Relaxed surfaces of ReB2 (P63/mmc)

Miller indices refer to the conventional cell with roughly a = 2.9 Å, c = 7.5 Å. A slab's termination, or an adsorbate's site, needn't be the most stable one. Unless it was free, the lattice is the bulk crystal's, which may come from another functional.

A (10-10) slab (20 B and 10 Re atoms), relaxed in r2SCAN:
30
Lattice="2.9028 0 0 0 7.4606 0 0 0 25.4136" pbc="T T F"
Re 1.451 1.865 7.41
B 1.451 4.071 7.415
B 1.451 7.119 7.415
B 0 0.357 8.019
B 0 3.374 8.019
Re 0 5.595 8.109
Re 0 1.865 9.776
B 0 4.077 9.775
B 0 7.114 9.775
B 1.451 0.36 10.615
B 1.451 3.37 10.615
Re 1.451 5.595 10.591
Re 1.451 1.865 12.302
B 1.451 4.091 12.285
B 1.451 7.1 12.285
B 0 0.361 13.129
B 0 3.37 13.129
Re 0 5.595 13.112
Re 0 1.865 14.822
B 0 4.09 14.799
B 0 7.101 14.799
B 1.451 0.347 15.638
B 1.451 3.384 15.638
Re 1.451 5.595 15.637
Re 1.451 1.865 17.304
B 1.451 4.087 17.395
B 1.451 7.104 17.395
B 0 0.341 17.999
B 0 3.389 17.999
Re 0 5.595 18.004

A (20-21) slab (36 B and 18 Re atoms), relaxed in r2SCAN with the first 20 atoms held:
54
Lattice="2.9028 0 0 1.4514 15.1314 0 0 0 25.882" pbc="T T F"
B 2.903 13.803 10.978
B 1.451 9.986 11.185
Re 1.451 0.865 11.348
Re 1.451 12.178 11.554
B 1.451 3.058 11.717
B 1.451 14.371 11.924
B 1.451 6.029 12.218
B 2.903 2.211 12.425
Re 1.451 8.222 12.587
Re 2.903 4.404 12.794
B 1.451 10.414 12.957
B 2.903 6.597 13.163
B 1.451 13.386 13.457
B 2.903 9.568 13.664
Re 2.903 0.447 13.827
Re 2.903 11.761 14.033
B 2.903 2.64 14.196
B 2.903 13.954 14.403
B 2.903 5.611 14.697
B 1.451 1.793 14.904
B 1.451 6.758 7.408
Re 1.451 9.035 7.783
Re 2.903 5.261 7.93
B 2.903 7.4 8.087
B 1.451 11.184 8.127
B 2.903 10.404 8.641
B 1.452 14.228 8.647
Re 2.903 1.258 9.01
Re 2.903 12.593 9.085
B 2.903 3.46 9.232
B 2.903 14.804 9.383
B 2.903 6.433 9.731
B 1.452 2.655 9.904
Re 2.903 8.641 10.101
Re 1.452 4.815 10.333
B 2.903 10.824 10.475
B 1.452 7.006 10.676
Re 2.903 7.806 15.059
Re 1.451 3.98 15.28
B 2.903 10.011 15.424
B 1.451 6.17 15.64
B 2.903 12.951 16.002
B 1.451 9.179 16.112
Re 1.451 0.028 16.295
Re 1.451 11.375 16.433
B 1.451 2.216 16.745
B 1.451 13.541 16.737
B 2.903 1.432 17.232
B 1.451 5.219 17.299
Re 1.451 7.423 17.498
Re 2.903 3.592 17.61
B 1.451 9.639 17.875
B 2.903 5.803 17.987
B 2.903 8.921 18.184

A (10-11) slab (20 B and 10 Re atoms), relaxed in r2SCAN with the first 11 atoms held:
30
Lattice="2.9028 0 0 1.4514 7.8727 0 0 0 26.0345" pbc="T T F"
B 1.451 2.002 11.062
B 2.903 1.055 11.628
B 1.451 4.857 12.025
Re 2.903 3.162 12.338
Re 1.451 6.964 12.735
B 2.903 5.269 13.048
B 2.903 1.199 13.445
B 1.451 0.252 14.01
B 2.903 4.054 14.407
Re 1.451 2.359 14.72
Re 2.903 6.162 15.117
B 1.452 6.344 7.401
Re 2.903 4.791 7.667
Re 2.903 0.668 8.094
B 2.903 6.881 8.172
B 2.903 2.787 8.676
B 1.452 1.882 9.195
B 2.903 5.654 9.632
Re 1.452 3.956 9.965
Re 2.903 7.777 10.329
B 1.451 6.072 10.656
B 1.451 4.458 15.427
B 1.452 0.423 15.825
B 1.452 7.356 16.372
B 1.452 3.252 16.878
Re 2.903 1.595 17.041
Re 1.452 5.395 17.463
B 2.903 3.703 17.698
B 1.452 7.532 18.19
B 2.903 6.768 18.368

A (21-30) slab (44 B and 22 Re atoms), relaxed in r2SCAN:
66
Lattice="7.4606 0 0 0 7.6801 0 0 0 24.3384" pbc="T T F"
B 4.045 5.98 7.346
B 7.146 5.98 7.346
Re 1.865 5.953 7.442
B 0.309 4.445 7.639
B 3.421 4.445 7.639
Re 5.595 4.515 7.709
Re 1.865 1.051 8.359
B 4.065 1.062 8.379
B 7.125 1.062 8.379
B 0.353 7.161 8.43
B 3.377 7.161 8.43
Re 5.595 7.119 8.542
Re 1.865 3.829 9.127
B 4.085 3.812 9.136
B 7.106 3.812 9.136
B 0.367 2.218 9.475
B 3.363 2.218 9.475
Re 5.595 2.189 9.475
Re 1.865 6.59 10.118
B 4.078 6.591 10.108
B 7.113 6.591 10.108
B 0.357 4.94 10.422
B 3.373 4.94 10.422
Re 5.595 4.956 10.392
Re 1.865 1.64 11.061
B 4.085 1.645 11.07
B 7.105 1.645 11.07
Re 5.595 0.004 11.368
B 0.358 7.679 11.379
B 3.373 7.679 11.379
Re 1.865 4.387 12.013
B 4.091 4.389 12.002
B 7.1 4.389 12.002
B 0.36 2.742 12.336
B 3.37 2.742 12.336
Re 5.595 2.745 12.325
Re 1.865 7.128 12.971
B 4.088 7.133 12.96
B 7.103 7.133 12.96
B 0.355 5.486 13.269
B 3.375 5.486 13.269
Re 5.595 5.491 13.277
Re 1.865 2.175 13.946
B 4.087 2.191 13.917
B 7.103 2.191 13.917
B 0.347 0.54 14.231
B 3.383 0.54 14.231
Re 5.595 0.542 14.22
Re 1.865 4.943 14.863
B 4.098 4.914 14.863
B 7.093 4.914 14.863
B 0.355 3.32 15.202
B 3.376 3.32 15.202
Re 5.595 3.303 15.212
Re 1.865 0.013 15.796
B 4.084 7.651 15.909
B 7.107 7.651 15.909
B 0.335 6.07 15.959
B 3.395 6.07 15.959
Re 5.595 6.08 15.979
Re 1.865 2.616 16.63
B 4.039 2.687 16.699
B 7.152 2.687 16.699
Re 5.595 1.179 16.896
B 0.315 1.151 16.992
B 3.415 1.151 16.992
